Relaxed structures from a DFT study of Mo on Ir's site at the 1/2⟨110⟩ 60° dislocation in Ir (Fm-3m)

They can include metastable forms and reference structures, such as a clean host or a free molecule. Learned potentials proposed many of the starting structures, and made any amorphous part.

The defect in the dipole's cell (Ir629Mo), relaxed in PBEsol with the first 429 atoms held:
630
Lattice="41.2196 0 -0.6772 1.2199 26.5685 0.7014 0 0 8.1259" pbc="T T T"
Ir 34.02 0.874 -0.262
Ir 29.19 1.041 -0.292
Ir 24.336 1.26 -0.314
Ir 38.848 0.854 -0.192
Ir 35.643 3.057 -0.193
Ir 30.854 3.17 -0.224
Ir 26.027 3.374 -0.24
Ir 32.51 5.323 -0.163
Ir 27.737 5.492 -0.171
Ir 22.82 5.698 -0.175
Ir 40.429 3.069 -0.131
Ir 37.247 5.254 -0.142
Ir 34.148 7.5 -0.118
Ir 38.822 7.468 -0.115
Ir 29.502 7.641 -0.119
Ir 24.94 7.872 -0.109
Ir 20.484 8.04 -0.073
Ir 35.735 9.694 -0.085
Ir 40.367 9.702 -0.11
Ir 31.114 9.81 -0.072
Ir 26.536 10.019 -0.053
Ir 37.292 11.902 -0.063
Ir 38.824 14.131 -0.053
Ir 40.341 16.377 -0.074
Ir 41.806 18.627 -0.056
Ir 16.011 7.983 0.024
Ir 32.693 11.983 -0.032
Ir 28.119 12.183 -0.007
Ir 34.266 14.157 0.003
Ir 29.71 14.351 0.036
Ir 35.823 16.353 0.028
Ir 31.289 16.51 0.081
Ir 37.31 18.581 0.092
Ir 32.864 18.65 0.14
Ir 28.342 18.902 0.157
Ir 35.217 20.875 0.216
Ir 30.177 21.048 0.21
Ir 11.497 7.925 0.259
Ir 40.238 20.882 0.269
Ir 36.831 23.016 0.337
Ir 31.897 23.159 0.285
Ir 27.056 23.379 0.269
Ir 28.732 25.497 0.338
Ir 8.376 9.992 0.387
Ir 5.27 12.09 0.448
Ir 6.76 14.384 0.36
Ir 3.665 16.476 0.445
Ir 38.463 25.213 0.425
Ir 33.594 25.281 0.363
Ir 2.274 7.549 0.544
Ir 6.922 7.704 0.468
Ir 3.773 9.811 0.503
Ir 2.172 14.21 0.516
Ir 41.779 23.073 0.463
Ir 2.463 0.949 0.604
Ir 3.997 3.19 0.607
Ir 0.762 5.301 0.563
Ir 5.506 5.436 0.586
Ir 0.671 11.952 0.553
Ir 7.292 1.122 0.678
Ir 8.803 3.365 0.669
Ir 10.305 5.602 0.677
Ir 13.699 3.519 0.879
Ir 21.9 1.357 1.022
Ir 18.641 3.585 1.041
Ir 36.431 0.846 1.119
Ir 31.609 0.943 1.074
Ir 26.766 1.15 1.052
Ir 33.252 3.097 1.143
Ir 28.447 3.265 1.122
Ir 23.597 3.489 1.104
Ir 15.245 5.711 1.092
Ir 38.034 3.048 1.187
Ir 34.88 5.274 1.2
Ir 39.614 5.263 1.228
Ir 30.131 5.398 1.186
Ir 25.317 5.599 1.183
Ir 20.22 5.746 1.175
Ir 36.484 7.469 1.239
Ir 41.159 7.496 1.235
Ir 31.819 7.558 1.235
Ir 27.206 7.746 1.238
Ir 18.258 8.008 1.315
Ir 22.705 7.995 1.259
Ir 33.421 9.737 1.276
Ir 38.051 9.682 1.26
Ir 28.818 9.905 1.289
Ir 24.265 10.141 1.319
Ir 34.992 11.925 1.309
Ir 39.591 11.913 1.266
Ir 30.401 12.073 1.334
Ir 36.546 14.123 1.334
Ir 41.104 14.159 1.255
Ir 38.084 16.353 1.338
Ir 3.972 20.985 1.343
Ir 2.131 25.277 1.271
Ir 25.842 12.299 1.363
Ir 31.987 14.239 1.375
Ir 27.432 14.466 1.405
Ir 33.558 16.403 1.414
Ir 39.549 18.618 1.397
Ir 5.482 23.209 1.39
Ir 6.988 25.452 1.382
Ir 13.752 7.978 1.495
Ir 29.015 16.632 1.451
Ir 35.088 18.574 1.476
Ir 30.62 18.785 1.506
Ir 32.638 20.94 1.566
Ir 37.769 20.859 1.583
Ir 27.77 21.151 1.564
Ir 29.471 23.274 1.63
Ir 9.222 7.81 1.74
Ir 10.664 10.097 1.656
Ir 7.565 12.187 1.735
Ir 5.95 16.577 1.71
Ir 39.316 23.04 1.737
Ir 34.341 23.053 1.656
Ir 36.027 25.218 1.743
Ir 31.159 25.386 1.703
Ir 26.309 25.604 1.682
Ir 6.079 9.893 1.807
Ir 4.466 14.286 1.794
Ir 40.907 25.24 1.843
Ir 0.049 0.886 1.904
Ir 1.602 3.119 1.934
Ir 3.131 5.362 1.928
Ir 4.603 7.618 1.871
Ir 1.461 9.747 1.895
Ir 2.972 12.011 1.86
Ir 1.386 16.41 1.887
Ir 2.84 18.652 1.851
Ir 4.875 1.031 1.997
Ir 6.399 3.274 1.99
Ir 7.892 5.521 1.958
Ir 11.224 3.461 2.081
Ir 16.165 3.555 2.34
Ir 12.782 5.647 2.277
Ir 34.02 0.874 2.447
Ir 29.19 1.041 2.416
Ir 24.336 1.26 2.395
Ir 21.138 3.581 2.435
Ir 1.477 20.935 2.418
Ir 38.848 0.854 2.517
Ir 35.643 3.057 2.515
Ir 30.854 3.17 2.485
Ir 26.027 3.374 2.469
Ir 32.51 5.323 2.546
Ir 27.737 5.492 2.538
Ir 17.706 5.741 2.507
Ir 22.82 5.698 2.534
Ir 40.429 3.069 2.577
Ir 37.247 5.254 2.567
Ir 34.148 7.5 2.59
Ir 38.822 7.468 2.594
Ir 29.502 7.641 2.589
Ir 24.94 7.872 2.6
Ir 20.484 8.04 2.636
Ir 35.735 9.694 2.624
Ir 40.367 9.702 2.598
Ir 31.114 9.81 2.636
Ir 37.292 11.902 2.645
Ir 40.341 16.377 2.635
Ir 16.011 7.983 2.732
Ir 26.536 10.019 2.656
Ir 32.693 11.983 2.677
Ir 28.119 12.183 2.702
Ir 38.824 14.131 2.655
Ir 34.266 14.157 2.712
Ir 29.71 14.351 2.745
Ir 35.823 16.353 2.737
Ir 41.806 18.627 2.653
Ir 3.046 23.114 2.665
Ir 4.559 25.355 2.693
Ir 31.289 16.51 2.79
Ir 37.31 18.581 2.8
Ir 32.864 18.65 2.849
Ir 28.342 18.902 2.866
Ir 35.217 20.875 2.925
Ir 30.177 21.048 2.919
Ir 11.497 7.925 2.968
Ir 40.238 20.882 2.977
Ir 36.831 23.016 3.045
Ir 31.897 23.159 2.993
Ir 27.056 23.379 2.977
Ir 28.732 25.497 3.046
Ir 8.376 9.992 3.096
Ir 6.76 14.384 3.069
Ir 5.106 18.754 3.079
Ir 38.463 25.213 3.134
Ir 33.594 25.281 3.072
Ir 6.922 7.704 3.177
Ir 3.773 9.811 3.212
Ir 5.27 12.09 3.156
Ir 2.172 14.21 3.225
Ir 3.665 16.476 3.154
Ir 41.779 23.073 3.171
Ir 2.463 0.949 3.312
Ir 3.997 3.19 3.316
Ir 0.762 5.301 3.272
Ir 5.506 5.436 3.295
Ir 2.274 7.549 3.253
Ir 0.671 11.952 3.262
Ir 7.292 1.122 3.386
Ir 8.803 3.365 3.377
Ir 10.305 5.602 3.386
Ir 13.699 3.519 3.587
Ir 21.9 1.357 3.731
Ir 18.641 3.585 3.749
Ir 36.431 0.846 3.828
Ir 31.609 0.943 3.783
Ir 26.766 1.15 3.761
Ir 28.447 3.265 3.831
Ir 23.597 3.489 3.813
Ir 15.245 5.711 3.801
Ir 38.034 3.048 3.895
Ir 33.252 3.097 3.852
Ir 34.88 5.274 3.908
Ir 39.614 5.263 3.937
Ir 30.131 5.398 3.894
Ir 25.317 5.599 3.892
Ir 20.22 5.746 3.883
Ir 36.484 7.469 3.947
Ir 41.159 7.496 3.944
Ir 31.819 7.558 3.943
Ir 27.206 7.746 3.947
Ir 18.258 8.008 4.023
Ir 22.705 7.995 3.968
Ir 33.421 9.737 3.985
Ir 38.051 9.682 3.968
Ir 28.818 9.905 3.998
Ir 24.265 10.141 4.028
Ir 34.992 11.925 4.018
Ir 39.591 11.913 3.974
Ir 30.401 12.073 4.043
Ir 36.546 14.123 4.043
Ir 41.104 14.159 3.963
Ir 38.084 16.353 4.047
Ir 2.131 25.277 3.98
Ir 25.842 12.299 4.071
Ir 31.987 14.239 4.084
Ir 27.432 14.466 4.114
Ir 33.558 16.403 4.122
Ir 39.549 18.618 4.106
Ir 3.972 20.985 4.051
Ir 5.482 23.209 4.098
Ir 6.988 25.452 4.091
Ir 13.752 7.978 4.203
Ir 29.015 16.632 4.16
Ir 35.088 18.574 4.184
Ir 30.62 18.785 4.215
Ir 32.638 20.94 4.275
Ir 37.769 20.859 4.292
Ir 27.77 21.151 4.273
Ir 29.471 23.274 4.339
Ir 9.222 7.81 4.449
Ir 10.664 10.097 4.365
Ir 7.565 12.187 4.444
Ir 5.95 16.577 4.419
Ir 39.316 23.04 4.446
Ir 34.341 23.053 4.365
Ir 31.159 25.386 4.411
Ir 26.309 25.604 4.39
Ir 6.079 9.893 4.516
Ir 4.466 14.286 4.503
Ir 36.027 25.218 4.452
Ir 0.049 0.886 4.613
Ir 1.602 3.119 4.642
Ir 3.131 5.362 4.637
Ir 4.603 7.618 4.579
Ir 1.461 9.747 4.604
Ir 2.972 12.011 4.569
Ir 1.386 16.41 4.595
Ir 2.84 18.652 4.56
Ir 40.907 25.24 4.552
Ir 4.875 1.031 4.705
Ir 6.399 3.274 4.699
Ir 7.892 5.521 4.667
Ir 11.224 3.461 4.79
Ir 16.165 3.555 5.048
Ir 12.782 5.647 4.985
Ir 29.19 1.041 5.125
Ir 24.336 1.26 5.103
Ir 21.138 3.581 5.144
Ir 1.477 20.935 5.127
Ir 34.02 0.874 5.156
Ir 38.848 0.854 5.226
Ir 35.643 3.057 5.224
Ir 30.854 3.17 5.194
Ir 26.027 3.374 5.178
Ir 27.737 5.492 5.246
Ir 17.706 5.741 5.216
Ir 22.82 5.698 5.243
Ir 40.429 3.069 5.286
Ir 32.51 5.323 5.254
Ir 37.247 5.254 5.275
Ir 34.148 7.5 5.299
Ir 38.822 7.468 5.302
Ir 29.502 7.641 5.298
Ir 24.94 7.872 5.308
Ir 20.484 8.04 5.344
Ir 35.735 9.694 5.333
Ir 40.367 9.702 5.307
Ir 31.114 9.81 5.345
Ir 40.341 16.377 5.343
Ir 16.011 7.983 5.441
Ir 26.536 10.019 5.365
Ir 37.292 11.902 5.354
Ir 32.693 11.983 5.385
Ir 28.119 12.183 5.411
Ir 38.824 14.131 5.364
Ir 34.266 14.157 5.42
Ir 35.823 16.353 5.446
Ir 41.806 18.627 5.361
Ir 3.046 23.114 5.374
Ir 4.559 25.355 5.402
Ir 29.71 14.351 5.454
Ir 31.289 16.51 5.499
Ir 37.31 18.581 5.509
Ir 32.864 18.65 5.557
Ir 28.342 18.902 5.574
Ir 35.217 20.875 5.634
Ir 30.177 21.048 5.628
Ir 11.497 7.925 5.676
Ir 40.238 20.882 5.686
Ir 31.897 23.159 5.702
Ir 27.056 23.379 5.686
Ir 8.376 9.992 5.804
Ir 6.76 14.384 5.778
Ir 5.106 18.754 5.788
Ir 36.831 23.016 5.754
Ir 38.463 25.213 5.842
Ir 33.594 25.281 5.78
Ir 28.732 25.497 5.755
Ir 6.922 7.704 5.885
Ir 3.773 9.811 5.921
Ir 5.27 12.09 5.865
Ir 2.172 14.21 5.933
Ir 3.665 16.476 5.862
Ir 41.779 23.073 5.88
Ir 2.463 0.949 6.021
Ir 3.997 3.19 6.024
Ir 0.762 5.301 5.981
Ir 5.506 5.436 6.003
Ir 2.274 7.549 5.961
Ir 0.671 11.952 5.971
Ir 7.292 1.122 6.095
Ir 8.803 3.365 6.086
Ir 10.305 5.602 6.094
Ir 13.699 3.519 6.296
Ir 21.9 1.357 6.439
Ir 36.431 0.846 6.537
Ir 31.609 0.943 6.492
Ir 26.766 1.15 6.47
Ir 28.447 3.265 6.539
Ir 23.597 3.489 6.521
Ir 18.641 3.585 6.458
Ir 15.245 5.711 6.509
Ir 38.034 3.048 6.604
Ir 33.252 3.097 6.561
Ir 34.88 5.274 6.617
Ir 39.614 5.263 6.645
Ir 30.131 5.398 6.603
Ir 25.317 5.599 6.6
Ir 20.22 5.746 6.592
Ir 36.484 7.469 6.656
Ir 41.159 7.496 6.652
Ir 31.819 7.558 6.652
Ir 27.206 7.746 6.655
Ir 18.258 8.008 6.732
Ir 22.705 7.995 6.677
Ir 33.421 9.737 6.694
Ir 38.051 9.682 6.677
Ir 28.818 9.905 6.707
Ir 24.265 10.141 6.737
Ir 34.992 11.925 6.726
Ir 39.591 11.913 6.683
Ir 41.104 14.159 6.672
Ir 2.131 25.277 6.689
Ir 30.401 12.073 6.752
Ir 25.842 12.299 6.78
Ir 36.546 14.123 6.752
Ir 31.987 14.239 6.792
Ir 27.432 14.466 6.823
Ir 33.558 16.403 6.831
Ir 38.084 16.353 6.755
Ir 39.549 18.618 6.814
Ir 3.972 20.985 6.76
Ir 5.482 23.209 6.807
Ir 6.988 25.452 6.799
Ir 13.752 7.978 6.912
Ir 29.015 16.632 6.869
Ir 35.088 18.574 6.893
Ir 30.62 18.785 6.923
Ir 32.638 20.94 6.983
Ir 37.769 20.859 7.001
Ir 27.77 21.151 6.981
Ir 29.471 23.274 7.048
Ir 10.664 10.097 7.074
Ir 5.95 16.577 7.128
Ir 34.341 23.053 7.074
Ir 31.159 25.386 7.12
Ir 26.309 25.604 7.099
Ir 9.222 7.81 7.158
Ir 6.079 9.893 7.224
Ir 7.565 12.187 7.153
Ir 4.466 14.286 7.211
Ir 39.316 23.04 7.155
Ir 36.027 25.218 7.16
Ir 0.049 0.886 7.322
Ir 3.131 5.362 7.346
Ir 4.603 7.618 7.288
Ir 1.461 9.747 7.313
Ir 2.972 12.011 7.277
Ir 1.386 16.41 7.304
Ir 2.84 18.652 7.269
Ir 40.907 25.24 7.261
Ir 4.875 1.031 7.414
Ir 1.602 3.119 7.351
Ir 6.399 3.274 7.407
Ir 7.892 5.521 7.376
Ir 11.224 3.461 7.498
Ir 12.782 5.647 7.694
Ir 16.165 3.555 7.757
Ir 1.477 20.935 7.836
Ir 21.138 3.581 7.852
Ir 17.706 5.741 7.925
Ir 3.046 23.114 8.083
Ir 4.559 25.355 8.11
Ir 5.106 18.754 8.497
Ir 21.998 10.229 -0.011
Ir 23.564 12.403 0.024
Ir 17.474 10.243 0.074
Ir 19.006 12.481 0.069
Ir 25.146 14.57 0.064
Ir 15.954 14.686 0.139
Ir 20.553 14.696 0.09
Ir 26.728 16.739 0.107
Ir 22.119 16.888 0.12
Ir 12.946 10.178 0.213
Ir 14.444 12.432 0.158
Ir 11.351 14.571 0.23
Ir 23.717 19.074 0.158
Ir 25.384 21.242 0.207
Ir 9.859 12.287 0.304
Ir 23.893 25.695 0.314
Ir 12.146 1.303 0.774
Ir 17.029 1.387 0.948
Ir 19.732 10.261 1.378
Ir 21.285 12.469 1.398
Ir 22.852 14.649 1.431
Ir 15.215 10.218 1.49
Ir 16.726 12.466 1.462
Ir 13.653 14.639 1.534
Ir 18.256 14.689 1.456
Ir 24.428 16.827 1.469
Ir 15.173 16.894 1.511
Ir 19.8 16.923 1.48
Ir 12.022 19.036 1.528
Ir 26.036 19.001 1.512
Ir 16.707 19.133 1.541
Ir 21.399 19.121 1.502
Ir 8.787 21.143 1.482
Ir 13.54 21.284 1.503
Ir 18.271 21.351 1.529
Ir 10.29 23.388 1.457
Ir 15.073 23.538 1.505
Ir 11.819 25.63 1.455
Ir 12.154 12.373 1.579
Ir 9.053 14.483 1.645
Ir 10.546 16.768 1.584
Ir 7.399 18.868 1.625
Ir 23.008 21.307 1.555
Ir 24.653 23.469 1.613
Ir 19.866 23.556 1.581
Ir 16.653 25.744 1.565
Ir 21.483 25.749 1.647
Ir 9.719 1.218 2.072
Ir 14.584 1.354 2.225
Ir 19.469 1.398 2.348
Ir 21.997 10.23 2.698
Ir 23.564 12.403 2.733
Ir 17.474 10.245 2.784
Ir 19.005 12.482 2.779
Ir 25.146 14.57 2.773
Ir 15.954 14.686 2.849
Ir 20.549 14.697 2.8
Ir 26.728 16.741 2.816
Ir 22.116 16.892 2.829
Ir 6.395 21.055 2.807
Ir 11.168 21.219 2.849
Ir 7.888 23.301 2.781
Ir 12.69 23.463 2.838
Ir 9.407 25.544 2.773
Ir 12.946 10.177 2.921
Ir 14.445 12.431 2.866
Ir 11.349 14.571 2.938
Ir 12.859 16.84 2.898
Ir 17.484 16.933 2.857
Ir 9.709 18.96 2.924
Ir 14.379 19.095 2.879
Ir 19.036 19.142 2.871
Ir 23.717 19.074 2.869
Ir 25.382 21.241 2.916
Ir 15.908 21.324 2.878
Ir 20.636 21.342 2.9
Ir 17.474 23.553 2.905
Ir 14.232 25.703 2.859
Ir 9.858 12.286 3.013
Ir 8.243 16.679 2.994
Ir 22.259 23.529 2.952
Ir 23.894 25.696 3.022
Ir 19.069 25.763 2.969
Ir 12.146 1.305 3.484
Ir 17.028 1.386 3.657
Ir 19.733 10.258 4.088
Ir 21.285 12.469 4.106
Ir 22.851 14.65 4.139
Ir 15.216 10.219 4.199
Ir 16.726 12.471 4.17
Ir 13.643 14.62 4.242
Ir 18.251 14.706 4.173
Ir 24.428 16.827 4.177
Ir 15.177 16.904 4.221
Ir 19.803 16.92 4.19
Ir 12.038 19.035 4.244
Ir 26.038 19.001 4.222
Mo 16.708 19.133 4.218
Ir 21.382 19.123 4.22
Ir 8.788 21.142 4.19
Ir 13.536 21.286 4.213
Ir 18.261 21.342 4.238
Ir 10.291 23.388 4.165
Ir 15.082 23.522 4.222
Ir 11.82 25.63 4.163
Ir 12.153 12.371 4.288
Ir 10.548 16.77 4.292
Ir 7.397 18.868 4.335
Ir 23.004 21.306 4.263
Ir 24.652 23.468 4.322
Ir 19.882 23.573 4.29
Ir 16.652 25.741 4.274
Ir 9.054 14.483 4.354
Ir 21.484 25.75 4.356
Ir 9.719 1.218 4.78
Ir 14.584 1.354 4.933
Ir 19.469 1.398 5.057
Ir 21.997 10.23 5.407
Ir 23.564 12.403 5.441
Ir 17.474 10.245 5.491
Ir 19.005 12.482 5.484
Ir 25.146 14.57 5.481
Ir 20.549 14.697 5.508
Ir 26.727 16.741 5.525
Ir 17.485 16.931 5.55
Ir 22.116 16.892 5.537
Ir 6.395 21.055 5.516
Ir 7.888 23.301 5.489
Ir 12.69 23.463 5.546
Ir 9.407 25.544 5.481
Ir 12.946 10.177 5.63
Ir 14.445 12.431 5.577
Ir 11.35 14.571 5.648
Ir 15.953 14.687 5.555
Ir 12.859 16.841 5.603
Ir 9.709 18.96 5.63
Ir 14.38 19.096 5.571
Ir 19.036 19.141 5.564
Ir 23.717 19.074 5.574
Ir 11.169 21.219 5.558
Ir 25.382 21.241 5.623
Ir 15.907 21.325 5.572
Ir 20.636 21.341 5.606
Ir 17.473 23.552 5.611
Ir 14.232 25.703 5.563
Ir 9.858 12.286 5.722
Ir 8.243 16.679 5.702
Ir 22.259 23.529 5.663
Ir 23.894 25.695 5.731
Ir 19.069 25.763 5.679
Ir 12.147 1.303 6.195
Ir 17.029 1.387 6.366
Ir 19.733 10.26 6.798
Ir 21.285 12.469 6.814
Ir 22.852 14.649 6.847
Ir 15.215 10.218 6.908
Ir 16.726 12.466 6.879
Ir 13.653 14.639 6.948
Ir 18.255 14.689 6.889
Ir 24.428 16.827 6.885
Ir 15.172 16.894 6.931
Ir 19.8 16.924 6.901
Ir 26.036 19.001 6.932
Ir 16.708 19.131 6.896
Ir 21.399 19.123 6.936
Ir 8.787 21.143 6.898
Ir 13.54 21.284 6.924
Ir 18.27 21.351 6.949
Ir 10.29 23.388 6.873
Ir 15.073 23.538 6.939
Ir 11.818 25.63 6.871
Ir 12.154 12.373 6.997
Ir 10.546 16.767 7.001
Ir 7.399 18.868 7.045
Ir 12.021 19.035 6.962
Ir 23.008 21.307 6.972
Ir 24.653 23.469 7.031
Ir 19.866 23.556 6.994
Ir 16.653 25.744 6.982
Ir 9.054 14.483 7.063
Ir 21.482 25.749 7.065
Ir 9.717 1.218 7.489
Ir 14.584 1.355 7.642
Ir 19.468 1.397 7.765
Ir 6.393 21.056 8.224
Ir 7.887 23.302 8.198
Ir 9.406 25.544 8.19
Ir 12.859 16.843 8.313
Ir 17.487 16.924 8.266
Ir 9.709 18.96 8.34
Ir 14.374 19.096 8.288
Ir 19.043 19.14 8.281
Ir 11.165 21.222 8.266
Ir 15.904 21.331 8.287
Ir 20.636 21.341 8.316
Ir 12.685 23.464 8.254
Ir 17.472 23.551 8.321
Ir 14.232 25.702 8.274
Ir 8.242 16.678 8.411
Ir 22.258 23.529 8.371
Ir 19.069 25.762 8.387

The defect in the perfect supercell (Ir242Mo), relaxed in PBEsol with the first 39 atoms held:
243
Lattice="21.1117 0 1.3543 11.7287 19.9043 1.3543 0 0 8.1259" pbc="T T T"
Ir 7.037 6.635 1.354
Ir 8.601 8.846 1.354
Ir 7.819 4.423 2.709
Ir 9.383 6.635 2.709
Ir 6.255 8.846 2.709
Ir 10.947 8.846 2.709
Ir 17.202 11.058 2.709
Ir 21.894 11.058 2.709
Ir 18.766 13.27 2.709
Ir 20.33 15.481 2.709
Ir 7.037 6.635 4.063
Ir 8.601 8.846 4.063
Ir 19.548 11.058 4.063
Ir 24.239 11.058 4.063
Ir 21.112 13.27 4.063
Ir 7.819 4.423 5.417
Ir 9.383 6.635 5.417
Ir 6.255 8.846 5.417
Ir 10.947 8.846 5.417
Ir 17.202 11.058 5.417
Ir 21.894 11.058 5.417
Ir 18.766 13.27 5.417
Ir 20.33 15.481 5.417
Ir 7.037 6.635 6.772
Ir 8.601 8.846 6.772
Ir 19.548 11.058 6.772
Ir 24.239 11.058 6.772
Ir 21.112 13.27 6.772
Ir 7.819 4.423 8.126
Ir 9.383 6.635 8.126
Ir 6.255 8.846 8.126
Ir 10.947 8.846 8.126
Ir 17.202 11.058 8.126
Ir 21.894 11.058 8.126
Ir 18.766 13.27 8.126
Ir 20.33 15.481 8.126
Ir 19.548 11.058 9.48
Ir 24.239 11.058 9.48
Ir 21.112 13.27 9.48
Ir 16.429 0 1.347
Ir 17.986 2.202 1.347
Ir 2.362 -0.001 1.362
Ir 7.036 0 1.355
Ir 11.726 0 1.353
Ir 3.91 2.213 1.354
Ir 8.601 2.211 1.354
Ir 13.295 2.21 1.354
Ir 5.474 4.424 1.354
Ir 10.165 4.423 1.354
Ir 14.858 4.422 1.354
Ir 11.729 6.635 1.354
Ir 16.419 6.637 1.353
Ir 13.293 8.845 1.354
Ir 10.164 11.057 1.354
Ir 14.856 11.059 1.354
Ir 11.73 13.267 1.353
Ir 13.291 15.482 1.354
Ir -0.002 -0.001 2.71
Ir 4.694 0 2.709
Ir 9.384 0 2.71
Ir 14.057 0 2.717
Ir 18.767 0 2.678
Ir 1.562 2.208 2.708
Ir 6.257 2.213 2.708
Ir 10.945 2.213 2.708
Ir 15.641 2.209 2.711
Ir 20.328 2.21 2.71
Ir 3.127 4.423 2.708
Ir 12.51 4.424 2.708
Ir 17.195 4.439 2.717
Ir 21.892 4.421 2.707
Ir 4.691 6.635 2.708
Ir 14.073 6.635 2.708
Ir 18.766 6.636 2.708
Ir 23.457 6.634 2.708
Ir 15.639 8.846 2.71
Ir 20.33 8.848 2.709
Ir 25.021 8.847 2.709
Ir 7.818 11.057 2.709
Ir 12.51 11.059 2.71
Ir 26.584 11.057 2.709
Ir 9.382 13.268 2.708
Ir 14.076 13.269 2.708
Ir 23.456 13.269 2.709
Ir 28.149 13.268 2.71
Ir 10.953 15.465 2.717
Ir 15.639 15.481 2.708
Ir 25.02 15.481 2.71
Ir 29.714 15.484 2.708
Ir 12.507 17.695 2.711
Ir 17.203 17.692 2.709
Ir 21.893 17.692 2.709
Ir 26.587 17.695 2.708
Ir 31.274 17.701 2.702
Ir 2.363 0 4.055
Ir 7.037 0 4.062
Ir 11.726 0 4.063
Ir 16.422 0.001 4.063
Ir 3.91 2.213 4.063
Ir 8.6 2.212 4.063
Ir 13.291 2.214 4.063
Ir 17.983 2.209 4.063
Ir 5.474 4.424 4.063
Ir 10.165 4.424 4.063
Ir 14.853 4.423 4.063
Ir 19.545 4.42 4.063
Ir 11.728 6.635 4.063
Ir 16.419 6.638 4.063
Ir 21.111 6.635 4.062
Ir 13.291 8.848 4.063
Ir 17.985 8.848 4.063
Ir 22.675 8.847 4.063
Ir 10.164 11.056 4.063
Ir 14.858 11.057 4.063
Ir 11.73 13.267 4.063
Ir 16.421 13.269 4.063
Ir 25.803 13.27 4.064
Ir 13.296 15.481 4.063
Ir 17.984 15.481 4.063
Ir 22.675 15.48 4.063
Ir 27.368 15.483 4.062
Ir 14.857 17.69 4.064
Ir 19.549 17.692 4.063
Ir 24.239 17.691 4.064
Ir 28.932 17.695 4.066
Ir 4.694 0 5.419
Ir 9.385 0 5.417
Ir 14.058 0.001 5.41
Ir 18.765 -0.001 5.449
Ir 1.562 2.209 5.418
Ir 6.256 2.212 5.418
Ir 10.945 2.212 5.418
Ir 15.642 2.209 5.416
Ir 20.328 2.209 5.415
Ir 3.129 4.423 5.416
Ir 12.51 4.423 5.418
Ir 17.196 4.44 5.409
Ir 21.892 4.421 5.419
Ir 4.692 6.635 5.417
Ir 14.073 6.635 5.418
Ir 18.767 6.636 5.418
Ir 23.457 6.634 5.417
Ir 15.639 8.845 5.416
Ir 20.33 8.848 5.417
Ir 25.021 8.847 5.417
Ir 7.818 11.056 5.417
Ir 12.51 11.059 5.417
Ir 26.585 11.057 5.418
Ir 9.382 13.268 5.418
Ir 14.076 13.269 5.418
Ir 23.458 13.27 5.418
Ir 28.149 13.269 5.418
Ir 10.953 15.465 5.409
Ir 15.639 15.48 5.418
Ir 25.021 15.481 5.418
Ir 29.715 15.484 5.418
Ir 12.508 17.695 5.416
Ir 17.204 17.692 5.418
Ir 21.892 17.691 5.418
Ir 26.587 17.696 5.419
Ir 31.278 17.696 5.418
Ir 2.345 0 6.772
Ir 7.037 0 6.772
Ir 11.728 0 6.774
Ir 16.43 0 6.78
Ir 21.103 0 6.779
Ir 3.907 2.211 6.771
Ir 8.601 2.211 6.771
Ir 13.295 2.21 6.771
Ir 17.987 2.203 6.778
Ir 5.473 4.423 6.771
Ir 10.164 4.423 6.772
Ir 14.858 4.422 6.772
Ir 19.547 4.42 6.773
Ir 11.729 6.635 6.772
Ir 16.419 6.637 6.773
Ir 21.111 6.636 6.77
Ir 13.293 8.845 6.772
Ir 17.985 8.847 6.772
Ir 22.676 8.847 6.771
Ir 10.164 11.057 6.772
Ir 14.856 11.059 6.772
Ir 11.73 13.267 6.774
Ir 16.42 13.269 6.772
Ir 25.803 13.27 6.772
Ir 13.291 15.482 6.772
Ir 17.984 15.481 6.772
Ir 22.675 15.48 6.772
Ir 27.369 15.483 6.774
Ir 14.854 17.694 6.772
Ir 19.547 17.693 6.772
Ir 24.239 17.692 6.772
Ir 28.932 17.695 6.772
Ir 4.693 0 8.124
Ir 9.383 0 8.126
Ir 14.075 0 8.127
Mo 18.765 0 8.126
Ir 1.562 2.209 8.124
Ir 6.255 2.212 8.125
Ir 10.946 2.212 8.126
Ir 15.638 2.212 8.126
Ir 20.321 2.199 8.125
Ir 3.129 4.423 8.127
Ir 12.511 4.422 8.126
Ir 17.203 4.423 8.126
Ir 21.905 4.439 8.125
Ir 4.692 6.635 8.126
Ir 14.074 6.634 8.126
Ir 18.766 6.633 8.126
Ir 23.458 6.636 8.126
Ir 15.638 8.848 8.126
Ir 20.33 8.847 8.126
Ir 25.02 8.844 8.126
Ir 7.819 11.057 8.126
Ir 12.511 11.056 8.126
Ir 26.586 11.058 8.126
Ir 9.383 13.272 8.126
Ir 14.074 13.271 8.126
Ir 23.457 13.269 8.126
Ir 28.151 13.269 8.125
Ir 10.946 15.481 8.127
Ir 15.638 15.482 8.126
Ir 25.02 15.481 8.125
Ir 29.714 15.483 8.128
Ir 12.511 17.692 8.127
Ir 17.202 17.692 8.127
Ir 21.893 17.692 8.127
Ir 26.587 17.695 8.129
Ir 31.275 17.702 8.134
Ir 21.102 0 9.473
Ir 19.546 4.421 9.479
Ir 21.11 6.635 9.481
Ir 17.985 8.847 9.48
Ir 22.675 8.846 9.48
Ir 16.42 13.27 9.48
Ir 25.802 13.268 9.481
Ir 17.985 15.481 9.48
Ir 22.676 15.481 9.481
Ir 27.356 15.465 9.481
Ir 14.854 17.695 9.481
Ir 19.548 17.693 9.481
Ir 24.242 17.693 9.481
Ir 28.939 17.705 9.482
